Relaxed point defects in Ag4TeSO4 (P213)

Each is one defect in a periodic cell, named by the atoms that it adds and removes. Nearby atoms may have rearranged, and its site needn't be the most stable one. Unless it was free, the lattice is the bulk crystal's, which may come from another functional.

Te in place of one S atom (Ag32O32S7Te9, charge -2), loosely relaxed in r2SCAN:
80
Lattice="8.7415 8.7415 0 8.7415 0 -8.7415 0 8.7415 -8.7415" pbc="T T T"
Ag 13.172 13.34 -17.229
O 15.167 15.705 -15.638
O 12.931 13.608 -14.995
Ag 8.942 9.699 -14.892
Te 11.886 11.964 -14.551
O 11.182 10.089 -14.213
Ag 14.946 13.216 -13.867
O 13.394 11.393 -13.562
Ag 7.762 6.877 -13.346
Ag 13.184 9.094 -13.133
O 11.114 12.825 -13.062
Ag 12.386 14.921 -13.096
Ag 8.869 13.108 -13.045
O 6.707 9.043 -12.937
O 8.379 10.761 -12.735
Ag 10.491 8.634 -12.415
S 7.499 9.851 -11.967
Te 5.957 5.96 -11.469
Ag 13.131 12.376 -11.408
O 8.354 8.92 -11.181
O 15.622 10.746 -11.159
O 6.608 10.612 -11.086
O 10.677 6.336 -10.769
O 9.09 4.49 -10.71
O 9.015 13.219 -10.661
O 10.627 15.046 -10.69
Ag 4.126 7.834 -10.616
Ag 12.771 7.878 -10.648
Te 11.519 10.332 -10.338
S 9.867 5.478 -9.91
S 9.762 14.224 -9.85
Ag 6.874 12.82 -9.702
Ag 6.894 4.17 -9.6
Ag 13.985 10.621 -9.156
O 8.896 6.283 -9.113
O 8.754 15.058 -9.14
O 10.73 4.719 -8.959
Ag 5.114 10.584 -8.905
Ag 8.626 8.645 -8.833
O 10.565 13.478 -8.84
O 6.241 8.359 -8.662
O 15.135 8.591 -8.686
Ag 12.938 13.15 -8.711
Ag 8.825 17.401 -8.747
Ag 9.529 11.281 -8.574
O 13.363 6.971 -8.536
Ag 9.632 2.625 -8.449
O 4.465 6.747 -8.431
Ag 11.286 9.026 -7.896
S 5.481 7.535 -7.681
S 14.312 7.794 -7.732
Ag 2.661 9.221 -7.631
Te 7.151 2.816 -7.201
Te 7.108 11.479 -7.219
Ag 8.574 5.182 -6.955
Ag 8.297 13.915 -6.983
O 6.386 6.645 -6.945
O 13.506 8.733 -6.902
O 4.775 8.442 -6.748
O 4.032 4.246 -6.295
O 11.169 11.16 -6.277
Ag 8.93 9.597 -6.222
Te 1.35 7.041 -6.016
Te 10.291 7.206 -5.988
S 3.293 3.261 -5.451
Ag 6.219 4.578 -5.239
O 4.3 2.447 -4.713
Ag 7.819 6.952 -4.688
Ag 13.108 8.842 -4.519
O 2.503 4.014 -4.44
Ag 0.145 4.322 -4.365
Ag 3.488 6.348 -4.338
O 6.85 9.079 -4.188
O 8.67 10.657 -4.053
Ag 10.544 8.343 -3.491
S 7.699 9.866 -3.245
Te 5.844 5.934 -2.882
Ag 4.401 3.59 -2.438
O 8.46 8.898 -2.407
Te 2.763 1.468 -1.508

Te in place of one S atom (Ag32O32S7Te9, charge -1, atomic moments summing to 0.8 μB), loosely relaxed in r2SCAN:
80
Lattice="8.7415 8.7415 0 8.7415 0 -8.7415 0 8.7415 -8.7415" pbc="T T T"
Ag 13.118 13.304 -17.289
O 15.125 15.665 -15.61
Ag 8.837 9.658 -14.953
O 12.919 13.514 -15.004
Te 11.95 11.916 -14.424
O 11.115 10.142 -14.29
Ag 14.99 13.19 -13.863
Ag 7.772 6.888 -13.355
O 13.426 11.325 -13.442
Ag 13.27 8.97 -13.151
Ag 12.349 14.929 -13.092
O 11.114 12.808 -13.014
Ag 8.841 13.094 -13.032
O 6.718 9.04 -12.937
O 8.403 10.746 -12.779
Ag 10.559 8.729 -12.454
S 7.53 9.849 -11.984
Te 5.922 5.97 -11.533
Ag 13.158 12.376 -11.324
O 8.398 8.916 -11.212
O 15.631 10.741 -11.163
O 6.662 10.621 -11.091
O 9.075 4.496 -10.703
O 10.677 6.329 -10.743
O 9.027 13.235 -10.651
O 10.64 15.063 -10.67
Ag 4.111 7.853 -10.602
Ag 12.761 7.874 -10.624
Te 11.527 10.329 -10.332
S 9.851 5.48 -9.891
S 9.785 14.226 -9.833
Ag 6.879 12.851 -9.687
Ag 6.883 4.184 -9.641
O 8.872 6.291 -9.11
Ag 14.001 10.602 -9.143
O 8.783 15.048 -9.096
O 10.687 4.708 -8.925
Ag 8.622 8.656 -8.853
Ag 5.139 10.587 -8.932
O 10.593 13.468 -8.837
Ag 8.764 17.38 -8.791
O 6.24 8.389 -8.656
O 15.096 8.545 -8.671
Ag 12.967 13.154 -8.666
Ag 9.537 2.58 -8.585
Ag 9.542 11.288 -8.582
O 13.322 6.929 -8.507
O 4.474 6.764 -8.449
Ag 11.275 9.007 -7.896
S 5.467 7.567 -7.683
S 14.274 7.755 -7.71
Ag 2.6 9.188 -7.73
Te 7.133 2.848 -7.221
Te 7.126 11.497 -7.223
Ag 8.34 13.947 -6.961
Ag 8.548 5.204 -6.946
O 6.362 6.697 -6.917
O 13.473 8.704 -6.887
O 4.724 8.483 -6.78
O 4.036 4.257 -6.293
O 11.17 11.172 -6.289
Ag 8.94 9.611 -6.226
Te 1.387 7.112 -5.981
Te 10.283 7.198 -5.985
S 3.293 3.268 -5.459
Ag 6.204 4.601 -5.233
O 4.294 2.453 -4.716
Ag 7.835 6.939 -4.658
O 2.502 4.029 -4.45
Ag 13.12 8.846 -4.507
Ag 0.171 4.341 -4.351
Ag 3.47 6.315 -4.279
O 6.891 9.086 -4.209
O 8.688 10.681 -4.054
Ag 10.552 8.367 -3.497
S 7.72 9.878 -3.254
Te 5.86 5.959 -2.866
Ag 4.455 3.589 -2.476
O 8.487 8.911 -2.419
Te 2.784 1.512 -1.544

Te in place of one O atom (Ag32O31S8Te9, charge +2, atomic moments summing to 1.5 μB), loosely relaxed in r2SCAN:
80
Lattice="8.7415 8.7415 0 8.7415 0 -8.7415 0 8.7415 -8.7415" pbc="T T T"
O 15.045 15.45 -15.63
O 11.201 11.168 -15.085
O 12.88 12.93 -15.079
Ag 9.031 9.632 -14.894
S 12.072 11.993 -14.252
Ag 14.94 13.339 -13.914
O 12.994 11.171 -13.429
Ag 7.912 6.835 -13.297
O 11.246 12.822 -13.309
O 6.781 8.933 -13.051
Ag 12.29 14.972 -12.921
O 8.537 10.552 -12.733
Ag 10.563 8.564 -12.207
S 7.541 9.682 -12.018
Te 5.906 5.914 -11.507
Ag 13.308 12.24 -11.26
O 8.318 8.719 -11.193
O 6.659 10.502 -11.19
O 15.523 10.694 -11.142
Te 9.032 12.556 -10.877
O 10.712 6.297 -10.768
O 9.099 4.467 -10.72
Ag 12.945 7.85 -10.614
Ag 4.23 7.968 -10.59
O 10.777 15.307 -10.515
Te 11.602 10.236 -10.198
S 9.827 5.498 -9.926
Ag 6.987 4.082 -9.642
S 10.02 14.452 -9.61
Ag 6.75 13.038 -9.394
O 8.809 6.363 -9.261
O 8.844 15.137 -9.003
O 10.586 4.788 -8.856
Ag 5.233 10.609 -8.931
Ag 14.039 10.578 -8.927
Ag 8.674 8.677 -8.82
Ag 17.352 8.769 -8.776
Ag 12.851 4.443 -8.708
Ag 4.437 4.513 -8.633
O 15.011 8.413 -8.629
O 10.833 13.807 -8.562
Ag 9.616 2.599 -8.534
O 13.23 6.797 -8.51
O 6.331 8.495 -8.541
O 4.543 6.888 -8.405
Ag 9.662 11.287 -8.339
Ag 2.531 8.978 -7.9
Ag 11.274 8.898 -7.798
S 14.199 7.589 -7.686
S 5.476 7.718 -7.603
Ag 8.201 5.419 -7.227
Te 7.228 2.804 -7.145
Te 7.192 11.559 -7.103
Ag 8.515 14.001 -6.859
O 13.412 8.515 -6.828
O 4.677 8.684 -6.799
O 6.297 6.881 -6.718
O 11.226 11.187 -6.406
O 4.096 4.274 -6.296
Ag 8.91 9.53 -6.149
Te 10.25 7.12 -5.924
Te 1.589 7.229 -5.868
S 3.3 3.28 -5.521
Ag 6.205 4.537 -5.181
Ag 8.966 4.351 -4.863
O 4.256 2.442 -4.741
O 2.447 4.029 -4.556
Ag 7.847 6.927 -4.596
Ag 4.416 0.107 -4.492
Ag 4.44 8.785 -4.463
Ag 0.101 4.217 -4.314
O 6.779 9.046 -4.188
Ag 3.509 6.148 -4.125
O 8.591 10.626 -4.031
Ag 10.553 8.572 -3.549
S 7.618 9.827 -3.229
Te 5.956 5.923 -2.787
Ag 4.617 3.501 -2.585
O 8.396 8.867 -2.4
Te 2.83 1.603 -1.56

Te in place of one O atom (Ag32O31S8Te9, charge +4), loosely relaxed in r2SCAN:
80
Lattice="8.7415 8.7415 0 8.7415 0 -8.7415 0 8.7415 -8.7415" pbc="T T T"
O 15.072 15.451 -15.717
O 11.183 11.192 -15.086
O 12.909 12.906 -15.036
Ag 9.045 9.628 -14.93
S 12.05 11.99 -14.226
Ag 14.948 13.37 -13.957
O 12.923 11.15 -13.373
Ag 7.937 6.849 -13.273
O 11.213 12.85 -13.311
O 6.789 8.94 -13.021
Ag 12.278 14.967 -12.923
O 8.578 10.55 -12.814
Ag 10.592 8.643 -12.183
S 7.589 9.714 -12.044
Te 5.903 5.919 -11.534
Ag 13.298 12.254 -11.259
O 8.389 8.773 -11.21
O 6.754 10.581 -11.21
O 15.417 10.624 -11.154
O 10.715 6.305 -10.759
Te 8.972 12.528 -10.771
O 9.064 4.506 -10.728
Ag 12.926 7.86 -10.646
Ag 4.231 7.964 -10.595
O 10.779 15.276 -10.536
Te 11.577 10.286 -10.161
S 9.817 5.513 -9.922
Ag 6.995 4.096 -9.67
S 10.047 14.465 -9.58
Ag 6.688 13.085 -9.348
O 8.821 6.38 -9.234
O 8.877 15.156 -8.973
O 10.568 4.768 -8.866
Ag 5.237 10.616 -8.917
Ag 14.04 10.615 -8.902
Ag 8.654 8.678 -8.81
Ag 17.35 8.783 -8.815
Ag 12.803 4.442 -8.69
O 14.982 8.469 -8.668
Ag 9.631 2.594 -8.567
Ag 4.472 4.535 -8.618
O 13.264 6.784 -8.61
O 6.339 8.539 -8.513
O 10.866 13.829 -8.539
O 4.587 6.887 -8.429
Ag 9.71 11.276 -8.306
Ag 2.54 8.981 -7.903
Ag 11.26 8.845 -7.812
S 14.202 7.589 -7.746
S 5.489 7.724 -7.598
Te 7.265 2.832 -7.169
Ag 8.235 5.442 -7.171
Te 7.247 11.606 -7.131
O 13.376 8.458 -6.867
O 4.647 8.67 -6.804
Ag 8.562 14.061 -6.825
O 6.309 6.9 -6.705
O 11.221 11.159 -6.423
O 4.107 4.235 -6.291
Ag 8.897 9.51 -6.128
Te 10.252 7.118 -5.91
Te 1.65 7.264 -5.815
S 3.286 3.252 -5.526
Ag 6.187 4.514 -5.177
Ag 8.921 4.219 -4.806
O 4.218 2.407 -4.723
O 2.42 4.014 -4.583
Ag 7.897 6.849 -4.545
Ag 4.448 8.743 -4.489
Ag 13.168 8.823 -4.517
Ag 8.829 12.948 -4.31
O 6.731 8.934 -4.166
Ag 3.502 6.072 -4.079
O 8.439 10.633 -4.094
Ag 10.553 8.603 -3.55
S 7.545 9.794 -3.245
Te 6.003 5.898 -2.763
Ag 4.619 3.49 -2.605
O 8.406 8.9 -2.425
Te 2.85 1.61 -1.556

Te in place of one O atom (Ag32O31S8Te9, charge +3, atomic moments summing to 0.8 μB), loosely relaxed in r2SCAN:
80
Lattice="8.7415 8.7415 0 8.7415 0 -8.7415 0 8.7415 -8.7415" pbc="T T T"
O 15.06 15.435 -15.713
O 11.184 11.183 -15.077
O 12.897 12.91 -15.049
Ag 9.035 9.616 -14.93
S 12.055 11.991 -14.229
Ag 14.937 13.376 -13.929
O 12.944 11.154 -13.386
Ag 7.935 6.849 -13.288
O 11.23 12.843 -13.303
O 6.781 8.946 -13.031
Ag 12.296 14.964 -12.92
O 8.585 10.535 -12.809
Ag 10.59 8.629 -12.196
S 7.584 9.708 -12.047
Te 5.921 5.931 -11.513
Ag 13.295 12.269 -11.26
O 8.367 8.759 -11.209
O 6.75 10.583 -11.22
O 15.447 10.646 -11.147
O 10.71 6.316 -10.752
Te 8.973 12.518 -10.78
O 9.083 4.497 -10.727
Ag 12.934 7.882 -10.643
Ag 4.223 7.974 -10.601
O 10.792 15.255 -10.537
Te 11.559 10.292 -10.172
S 9.814 5.516 -9.92
Ag 6.996 4.083 -9.657
S 10.051 14.44 -9.589
Ag 6.693 13.101 -9.349
O 8.803 6.378 -9.245
O 8.894 15.145 -8.975
O 10.564 4.787 -8.853
Ag 5.247 10.614 -8.947
Ag 14.029 10.596 -8.934
Ag 8.665 8.686 -8.817
Ag 17.346 8.784 -8.812
Ag 12.802 4.424 -8.683
O 14.988 8.438 -8.674
Ag 4.473 4.524 -8.613
O 13.246 6.78 -8.597
Ag 9.614 2.604 -8.535
O 6.342 8.532 -8.534
O 10.873 13.8 -8.549
O 4.581 6.891 -8.433
Ag 9.693 11.281 -8.256
Ag 2.531 8.979 -7.904
Ag 11.262 8.866 -7.811
S 14.197 7.579 -7.745
S 5.492 7.727 -7.612
Te 7.225 2.804 -7.159
Ag 8.231 5.407 -7.187
Te 7.203 11.596 -7.107
O 13.391 8.466 -6.867
O 4.665 8.677 -6.812
Ag 8.542 14.037 -6.839
O 6.316 6.898 -6.725
O 11.239 11.159 -6.402
O 4.103 4.253 -6.279
Ag 8.891 9.506 -6.134
Te 10.263 7.11 -5.922
Te 1.644 7.244 -5.826
S 3.298 3.261 -5.51
Ag 6.199 4.536 -5.18
Ag 8.934 4.256 -4.81
O 4.241 2.427 -4.711
O 2.426 4.013 -4.563
Ag 7.888 6.884 -4.589
Ag 4.441 8.75 -4.497
Ag 13.158 8.832 -4.518
Ag 8.823 12.951 -4.312
O 6.734 8.969 -4.167
Ag 3.501 6.08 -4.057
O 8.472 10.634 -4.081
Ag 10.55 8.582 -3.551
S 7.561 9.805 -3.241
Te 6.014 5.916 -2.771
Ag 4.61 3.513 -2.585
O 8.405 8.894 -2.422
Te 2.834 1.612 -1.553

Te in place of one O atom (Ag32O31S8Te9, charge +1, atomic moments summing to 0.7 μB), loosely relaxed in r2SCAN:
80
Lattice="8.7415 8.7415 0 8.7415 0 -8.7415 0 8.7415 -8.7415" pbc="T T T"
O 15.032 15.47 -15.604
O 11.228 11.163 -15.103
O 12.896 12.934 -15.119
Ag 9.037 9.636 -14.883
S 12.104 11.996 -14.281
Ag 14.93 13.348 -13.878
O 13.037 11.175 -13.467
Ag 7.909 6.821 -13.313
O 11.293 12.818 -13.332
O 6.764 8.908 -13.057
Ag 12.29 14.965 -12.912
O 8.51 10.532 -12.72
Ag 10.559 8.545 -12.215
S 7.517 9.656 -12.015
Te 5.91 5.918 -11.485
Ag 13.304 12.241 -11.272
O 8.293 8.69 -11.191
O 6.62 10.462 -11.191
O 15.542 10.715 -11.124
Te 9.061 12.553 -10.936
O 10.714 6.294 -10.776
O 9.107 4.46 -10.725
Ag 12.95 7.867 -10.608
Ag 4.218 7.966 -10.586
O 10.784 15.313 -10.509
Te 11.592 10.245 -10.213
S 9.834 5.492 -9.933
Ag 6.984 4.081 -9.629
S 10.017 14.429 -9.635
Ag 6.802 12.993 -9.387
O 8.814 6.359 -9.27
O 8.838 15.115 -9.025
O 10.598 4.787 -8.864
Ag 5.234 10.612 -8.935
Ag 14.03 10.575 -8.933
Ag 8.671 8.679 -8.824
Ag 17.36 8.75 -8.76
Ag 12.889 4.46 -8.727
Ag 4.418 4.497 -8.639
O 15.019 8.421 -8.61
O 6.323 8.479 -8.552
O 10.827 13.788 -8.578
Ag 9.612 2.596 -8.522
O 13.217 6.829 -8.484
O 4.531 6.877 -8.402
Ag 9.569 11.299 -8.331
Ag 2.529 8.971 -7.901
Ag 11.265 8.947 -7.803
S 14.193 7.611 -7.666
S 5.469 7.708 -7.608
Ag 8.201 5.417 -7.24
Te 7.22 2.808 -7.134
Te 7.127 11.523 -7.026
Ag 8.484 13.958 -6.893
O 13.418 8.554 -6.814
O 4.677 8.675 -6.801
O 6.293 6.871 -6.727
O 11.237 11.189 -6.396
O 4.098 4.281 -6.294
Ag 8.919 9.544 -6.155
Te 10.262 7.131 -5.934
Te 1.576 7.207 -5.883
S 3.312 3.283 -5.515
Ag 6.216 4.561 -5.166
Ag 8.998 4.448 -4.866
O 4.276 2.449 -4.74
Ag 7.828 6.976 -4.621
Ag 4.397 0.109 -4.483
O 2.461 4.028 -4.545
Ag 4.433 8.8 -4.457
Ag 8.848 12.952 -4.33
O 6.778 9.077 -4.173
Ag 3.529 6.155 -4.128
O 8.618 10.624 -4.002
Ag 10.541 8.552 -3.543
S 7.628 9.838 -3.212
Te 5.966 5.92 -2.76
Ag 4.633 3.502 -2.572
O 8.386 8.864 -2.382
Te 2.82 1.595 -1.564

S in place of one Ag atom (Ag31O32S9Te8, charge +1, atomic moments summing to 1.6 μB), loosely relaxed in r2SCAN:
80
Lattice="8.7415 8.7415 0 8.7415 0 -8.7415 0 8.7415 -8.7415" pbc="T T T"
O 15.135 15.562 -15.515
S 9.448 8.808 -15.306
O 11.166 11.346 -15.164
O 12.82 13.112 -14.999
S 12.009 12.097 -14.248
Ag 14.908 13.293 -13.893
O 12.964 11.215 -13.512
Ag 7.809 6.891 -13.208
O 11.192 12.83 -13.241
Ag 13.182 8.852 -13.103
Ag 8.808 12.965 -13.099
O 6.864 9.067 -12.999
Ag 12.231 14.981 -12.914
O 8.633 10.689 -12.654
Ag 10.529 8.404 -12.205
S 7.656 9.824 -11.992
Te 5.847 5.94 -11.5
Ag 13.29 12.234 -11.29
O 8.402 8.804 -11.18
O 6.747 10.59 -11.12
O 15.533 10.721 -11.139
O 9.06 4.49 -10.684
O 10.683 6.311 -10.749
O 9.074 13.297 -10.674
O 10.71 15.1 -10.659
Ag 4.042 7.915 -10.526
Ag 13.005 7.901 -10.515
Te 11.575 10.249 -10.323
S 9.841 5.481 -9.884
S 9.875 14.232 -9.835
Ag 6.984 12.786 -9.583
Ag 6.898 4.206 -9.534
O 8.871 6.317 -9.123
Ag 5.23 10.51 -9.087
O 8.922 15.06 -9.016
O 10.674 4.723 -8.908
Ag 13.975 10.596 -8.942
O 10.684 13.415 -8.886
Ag 8.617 8.668 -8.818
Ag 13.053 4.422 -8.659
Ag 4.296 4.455 -8.651
Ag 9.534 2.603 -8.65
O 15.062 8.433 -8.596
O 6.221 8.416 -8.46
Ag 9.558 11.301 -8.513
O 4.412 6.824 -8.381
O 13.32 6.785 -8.4
Ag 11.297 8.988 -7.88
Ag 2.747 9.415 -7.896
S 14.263 7.638 -7.618
S 5.364 7.608 -7.547
Te 7.207 2.801 -7.187
Te 7.081 11.429 -7.153
Ag 8.242 13.907 -7.06
Ag 8.472 5.25 -6.964
O 13.458 8.581 -6.792
O 6.183 6.748 -6.699
O 4.545 8.539 -6.699
O 4.001 4.282 -6.293
O 11.097 11.221 -6.327
Ag 8.95 9.579 -6.188
Te 10.299 7.176 -5.987
Te 1.472 6.726 -5.778
S 3.225 3.302 -5.49
Ag 6.17 4.607 -5.233
O 4.186 2.465 -4.721
Ag 7.908 6.912 -4.64
O 2.409 4.097 -4.506
Ag 4.517 0.091 -4.425
Ag 8.781 12.99 -4.322
O 6.823 9.068 -4.185
O 8.622 10.659 -4.001
Ag 3.615 6.13 -3.936
Ag 10.573 8.567 -3.594
S 7.632 9.86 -3.219
Te 6.085 5.948 -2.754
Ag 4.709 3.548 -2.612
O 8.409 8.893 -2.379
Te 2.824 1.669 -1.708
Ag 8.716 8.685 -0.143

S in place of one Ag atom (Ag31O32S9Te8, charge +3), loosely relaxed in r2SCAN:
80
Lattice="8.7415 8.7415 0 8.7415 0 -8.7415 0 8.7415 -8.7415" pbc="T T T"
S 9.134 9.135 -17.09
O 14.957 15.466 -15.5
O 11.093 11.088 -15.144
O 12.72 12.904 -15.116
Ag 8.783 9.74 -14.855
Te 10.186 7.236 -14.49
S 11.941 11.936 -14.293
Ag 14.849 13.254 -13.996
Ag 7.649 6.945 -13.487
O 12.907 11.117 -13.51
O 11.12 12.719 -13.328
Ag 8.838 13.095 -12.966
Ag 12.241 14.855 -13.005
O 6.714 9.066 -12.927
O 8.533 10.646 -12.897
Ag 10.629 8.584 -12.157
S 7.593 9.841 -12.015
Te 5.898 5.913 -11.622
Ag 13.229 12.275 -11.363
O 15.468 10.784 -11.282
O 8.416 8.91 -11.212
O 6.826 10.751 -11.174
O 9.012 4.585 -10.795
O 10.757 14.93 -10.755
O 10.698 6.34 -10.689
O 9.121 13.144 -10.62
Ag 4.002 7.646 -10.538
Ag 12.982 7.926 -10.527
Te 11.588 10.31 -10.259
Te 2.96 10.169 -10.227
S 9.805 5.487 -9.918
Ag 6.921 4.08 -9.819
S 9.932 14.132 -9.838
Ag 6.974 12.97 -9.553
O 8.877 6.274 -9.074
Ag 14.109 10.437 -9.112
O 9.022 15.003 -9.066
O 10.622 4.598 -9.001
Ag 5.351 10.614 -8.975
O 10.784 13.364 -8.887
Ag 8.649 8.654 -8.814
Ag 9.718 2.644 -8.708
Ag 13.068 4.502 -8.675
O 6.265 8.381 -8.595
Ag 13.088 13.016 -8.642
O 14.997 8.42 -8.484
Ag 9.603 11.277 -8.522
O 4.568 6.667 -8.447
O 13.156 6.851 -8.383
Ag 11.28 8.974 -7.865
Ag 2.627 8.749 -7.769
S 5.472 7.55 -7.663
S 14.138 7.635 -7.572
Te 7.224 2.962 -7.313
Te 7.205 11.558 -7.155
Ag 8.424 14.066 -7.057
Ag 8.562 5.303 -6.874
O 4.579 8.477 -6.857
O 6.316 6.784 -6.755
O 13.365 8.57 -6.706
O 11.184 11.189 -6.289
O 4.21 4.11 -6.249
Ag 9.011 9.64 -6.182
Te 10.292 7.208 -5.913
S 3.277 3.275 -5.433
Ag 6.236 4.643 -5.201
O 2.451 4.196 -4.598
O 4.096 2.43 -4.511
Ag 7.903 6.983 -4.536
Ag 4.516 8.817 -4.431
Ag 13.053 8.791 -4.384
Ag 8.805 13.111 -4.448
O 6.857 9.133 -4.315
Ag 3.53 6.211 -4.055
O 8.595 10.792 -4.102
Ag 10.425 8.393 -3.403
S 7.641 9.944 -3.33
Te 6.002 5.987 -2.754
Ag 4.674 3.536 -2.542
O 8.405 9.036 -2.455

S in place of one Ag atom (Ag31O32S9Te8, charge -1), loosely relaxed in r2SCAN:
80
Lattice="8.7415 8.7415 0 8.7415 0 -8.7415 0 8.7415 -8.7415" pbc="T T T"
Ag 13.067 13.153 -17.39
O 15.1 15.533 -15.561
S 9.441 8.849 -15.327
O 11.225 11.428 -15.204
O 12.838 13.216 -14.974
S 12.035 12.17 -14.262
Ag 14.932 13.291 -13.825
O 12.999 11.284 -13.537
O 11.204 12.864 -13.235
Ag 7.841 6.826 -13.136
Ag 4.532 8.86 -13.141
Ag 13.131 8.924 -13.134
Ag 8.817 12.953 -13.118
O 6.885 9.03 -12.992
Ag 12.224 15.018 -12.86
O 8.636 10.674 -12.641
Ag 10.54 8.411 -12.21
S 7.662 9.804 -11.984
Te 5.831 5.96 -11.415
Ag 13.319 12.249 -11.274
O 8.413 8.799 -11.155
O 15.53 10.725 -11.171
O 6.738 10.564 -11.123
O 10.705 6.321 -10.702
O 9.118 13.164 -10.716
O 10.657 15.055 -10.677
O 9.11 4.482 -10.635
Ag 12.983 7.906 -10.543
Ag 4.039 7.957 -10.51
Te 11.569 10.272 -10.333
S 9.847 14.15 -9.864
S 9.872 5.487 -9.837
Ag 6.975 12.795 -9.598
Ag 6.922 4.202 -9.498
O 8.876 6.321 -9.1
O 8.836 14.911 -9.079
Ag 5.198 10.507 -9.044
Ag 13.964 10.614 -8.919
O 10.693 13.377 -8.91
O 10.701 4.764 -8.842
Ag 8.618 8.669 -8.818
Ag 4.308 4.487 -8.649
O 14.968 8.418 -8.632
Ag 9.52 2.606 -8.536
O 6.226 8.374 -8.514
Ag 9.55 11.285 -8.529
O 13.242 6.77 -8.401
O 4.372 6.847 -8.336
Ag 2.665 9.334 -8.006
Ag 11.288 8.995 -7.884
S 5.365 7.631 -7.552
S 14.209 7.612 -7.636
Te 7.079 11.436 -7.166
Te 7.166 2.79 -7.135
Ag 8.476 5.233 -6.961
Ag 8.287 13.886 -6.953
O 13.421 8.544 -6.78
O 6.185 6.762 -6.709
O 4.608 8.612 -6.728
O 3.952 4.324 -6.306
O 11.132 11.197 -6.334
Ag 8.934 9.583 -6.201
Te 10.29 7.197 -5.956
Te 1.481 6.731 -5.745
S 3.265 3.283 -5.501
Ag 6.17 4.59 -5.226
O 4.303 2.459 -4.826
Ag 7.894 6.914 -4.651
O 2.48 3.984 -4.442
Ag 0.115 4.269 -4.278
O 6.785 9.1 -4.237
Ag 3.635 6.189 -4.015
O 8.609 10.664 -4.04
Ag 10.587 8.618 -3.6
S 7.617 9.86 -3.263
Te 6.071 5.955 -2.761
Ag 4.707 3.565 -2.617
O 8.387 8.879 -2.447
Te 2.817 1.711 -1.735
Ag 8.701 8.613 -0.174

S in place of one Ag atom (Ag31O32S9Te8, charge -3), loosely relaxed in r2SCAN:
80
Lattice="8.7415 8.7415 0 8.7415 0 -8.7415 0 8.7415 -8.7415" pbc="T T T"
S 8.974 8.995 -17.189
O 14.989 15.43 -15.56
O 11.18 11.183 -15.048
O 12.794 13.004 -15.026
Ag 8.917 9.575 -14.847
S 12.017 12.023 -14.208
Ag 14.999 13.267 -13.943
Ag 7.777 7.026 -13.486
O 12.996 11.21 -13.427
O 11.198 12.805 -13.234
Ag 8.791 13.028 -13.1
Ag 12.292 14.996 -12.984
O 6.754 9.148 -12.906
O 8.651 10.627 -12.791
Ag 10.539 8.443 -12.159
S 7.649 9.882 -11.976
Te 5.932 5.942 -11.591
O 15.43 10.683 -11.232
Ag 13.255 12.313 -11.223
O 8.366 8.895 -11.129
O 6.89 10.811 -11.145
O 9.274 12.993 -10.784
O 10.679 14.975 -10.771
O 9.138 4.547 -10.713
O 10.777 6.336 -10.556
Ag 4.046 7.742 -10.484
Ag 12.958 7.923 -10.511
Te 11.54 10.272 -10.306
S 9.92 14.039 -9.936
S 9.852 5.487 -9.811
Ag 6.971 4.087 -9.694
Ag 6.949 12.972 -9.54
O 8.852 14.724 -9.186
O 8.837 6.317 -9.106
Ag 5.331 10.546 -9.038
Ag 14.048 10.498 -9.024
O 10.829 13.357 -8.968
O 10.586 4.678 -8.799
Ag 8.693 8.666 -8.775
Ag 12.987 4.348 -8.687
Ag 9.551 2.579 -8.612
O 14.712 8.304 -8.61
O 6.328 8.374 -8.576
Ag 4.499 4.349 -8.462
Ag 9.594 11.297 -8.538
O 4.566 6.748 -8.35
O 13.01 6.668 -8.222
Ag 2.562 8.853 -7.917
Ag 11.32 9.001 -7.852
S 14.037 7.523 -7.559
S 5.475 7.651 -7.598
Te 7.182 11.53 -7.206
Te 6.945 3.052 -7.137
Ag 8.505 14.013 -6.982
Ag 8.418 5.327 -6.914
O 4.641 8.643 -6.866
O 6.3 6.901 -6.656
O 13.341 8.457 -6.628
O 11.128 11.118 -6.335
O 3.716 4.389 -6.246
Ag 8.962 9.621 -6.168
Te 10.251 7.195 -5.958
Te 1.619 6.947 -5.681
S 3.233 3.224 -5.481
Ag 6.073 4.725 -5.141
O 4.403 2.456 -5.003
Ag 7.901 6.971 -4.53
Ag 4.358 8.803 -4.459
O 6.677 9.253 -4.455
Ag 0.256 4.539 -4.356
O 2.463 3.698 -4.315
Ag 4.363 0.242 -4.207
O 8.463 10.848 -4.133
Ag 3.584 6.072 -3.957
Ag 10.485 8.475 -3.447
S 7.526 9.928 -3.427
Ag 4.734 3.578 -2.652
Te 6.041 6.033 -2.689
O 8.306 8.885 -2.741
Te 3.056 1.591 -1.745
